Relaxed surfaces of In3GaSb4 (P-43m)

Miller indices refer to the conventional cell with roughly a = 6.5 Å. A slab's termination, or an adsorbate's site, needn't be the most stable one. Unless it was free, the lattice is the bulk crystal's, which may come from another functional.

A (100) slab with O added as an adsorbate (2 Ga, 6 In, 1 O and 8 Sb atoms), relaxed in RPBE with the first 11 atoms held:
17
Lattice="6.6101 0 0 0 6.6101 0 0 0 27.5602" pbc="T T F"
In 3.305 0 7.296
Sb 5.345 1.827 7.52
Sb 1.265 4.783 7.52
Ga 0 0 9.243
In 3.305 3.305 9.158
Sb 1.621 1.585 10.823
Sb 4.989 5.025 10.823
In 0 3.305 12.496
In 3.305 0 12.564
Sb 5.025 1.621 14.237
Sb 1.585 4.989 14.237
Ga 6.545 0.049 15.82
In 3.38 3.27 15.873
Sb 1.715 1.413 17.552
Sb 4.746 5.308 17.591
O 2.808 6.227 17.882
In 1.201 4.622 18.068

A (100) slab (2 Ga, 6 In and 8 Sb atoms), relaxed in RPBE with the first 11 atoms held:
16
Lattice="6.6101 0 0 0 6.6101 0 0 0 27.5602" pbc="T T F"
In 3.305 0 7.296
Sb 5.345 1.827 7.52
Sb 1.265 4.783 7.52
Ga 0 0 9.243
In 3.305 3.305 9.158
Sb 1.621 1.585 10.823
Sb 4.989 5.025 10.823
In 0 3.305 12.496
In 3.305 0 12.564
Sb 5.025 1.621 14.237
Sb 1.585 4.989 14.237
Ga 0 6.609 15.811
In 3.302 3.301 15.901
Sb 1.818 1.264 17.538
Sb 4.792 5.337 17.533
In 0.003 3.302 17.749

A (100) slab with CO added as an adsorbate (1 C, 2 Ga, 6 In, 1 O and 8 Sb atoms), relaxed in RPBE with the first 11 atoms held:
18
Lattice="6.6101 0 0 0 6.6101 0 0 0 27.5602" pbc="T T F"
In 3.305 0 7.296
Sb 5.345 1.827 7.52
Sb 1.265 4.783 7.52
Ga 0 0 9.243
In 3.305 3.305 9.158
Sb 1.621 1.585 10.823
Sb 4.989 5.025 10.823
In 0 3.305 12.496
In 3.305 0 12.564
Sb 5.025 1.621 14.237
Sb 1.585 4.989 14.237
Ga 6.608 6.608 15.812
In 3.302 3.302 15.901
Sb 1.816 1.269 17.536
Sb 4.789 5.342 17.534
In 6.601 3.3 17.768
C 4.809 1.675 21.243
O 4.333 1.096 22.101
